Relaxed surfaces of KFeS2 (C2/c)

Miller indices refer to the conventional cell with roughly a = 7.2 Å, b = 11.4 Å, c = 5.5 Å, beta = 113.2°. A slab's termination, or an adsorbate's site, needn't be the most stable one. Unless it was free, the lattice is the bulk crystal's, which may come from another functional.

A (010) slab (6 Fe, 6 K and 12 S atoms), relaxed in r2SCAN:
24
Lattice="5.4197 0 0 -2.6256 6.5116 0 0 0 30.1246" pbc="T T F"
K 1.355 0 7.957
S 4.118 1.975 8.14
S 1.386 4.537 8.14
Fe 2.752 3.256 9.341
Fe 0.042 3.256 9.382
S 1.417 1.994 10.614
S -1.333 4.517 10.614
K 4.065 0 11.015
K 2.752 3.256 13.444
S -0.033 1.27 13.829
S 0.118 5.242 13.829
Fe 1.355 0 15.022
Fe 4.065 0 15.103
S 2.676 1.27 16.296
S 2.828 5.242 16.296
K 0.042 3.256 16.68
K 1.355 0 19.111
S 4.127 1.994 19.511
S 1.377 4.518 19.511
Fe 2.752 3.256 20.742
Fe 0.042 3.256 20.782
S 1.408 1.975 21.983
S -1.324 4.537 21.983
K 4.065 0 22.169

A (110) slab (6 Fe, 6 K and 12 S atoms), relaxed in r2SCAN:
24
Lattice="5.4197 0 0 1.3971 6.5371 0 0 0 30.8923" pbc="T T F"
K 5.357 2.935 8.066
S 1.342 5.985 8.059
S 2.647 1.655 9.284
Fe 2.727 6.445 9.737
Fe 5.436 6.512 9.774
S 4.114 4.802 10.335
S 5.426 0.432 11.465
K 1.361 3.5 11.848
K 4.055 6.312 13.405
S 3.991 2.843 13.735
S 1.279 4.995 14.952
Fe 5.378 3.259 15.427
Fe 2.668 3.329 15.466
S 1.347 1.593 15.94
S 4.055 3.745 17.157
K 3.99 0.276 17.487
K 1.264 3.089 19.044
S 2.619 6.156 19.427
S 3.931 1.786 20.557
Fe 2.609 0.076 21.118
Fe 5.318 0.143 21.155
S 5.398 4.933 21.609
S 1.283 0.603 22.833
K 2.688 3.654 22.827

A (130) slab (8 Fe, 8 K and 16 S atoms), relaxed in r2SCAN:
32
Lattice="5.4197 0 0 -1.2285 11.2932 0 0 0 28.7758" pbc="T T F"
S 5.307 0.41 7.912
S 1.397 9.546 9.213
K -0.091 3.302 9.372
Fe 0.032 11.274 9.568
Fe 2.74 11.291 9.607
K 4.098 7.938 9.814
S 2.592 1.719 10.016
S 1.401 5.977 10.844
S 4.121 10.852 11.335
S 4.169 3.873 12.321
Fe 0.078 5.635 12.632
Fe 2.783 5.595 12.572
K 1.387 9.322 12.573
K 1.363 1.983 13.044
S 4.107 7.345 13.01
S 1.459 5.225 14.318
S 3.96 0.468 14.46
K 4.056 3.712 15.734
S 0.083 9.641 15.769
Fe 5.341 0.059 16.146
Fe 2.636 0.098 16.206
K 2.803 7.664 16.206
S 1.25 1.821 16.457
S 0.07 6.134 17.444
S 2.79 11.01 17.934
S 2.827 3.975 18.762
K 0.092 9.047 18.965
Fe 1.451 5.696 19.171
Fe 4.159 5.713 19.21
K 0.09 2.392 19.405
S 2.793 7.44 19.566
S 0.112 5.284 20.866
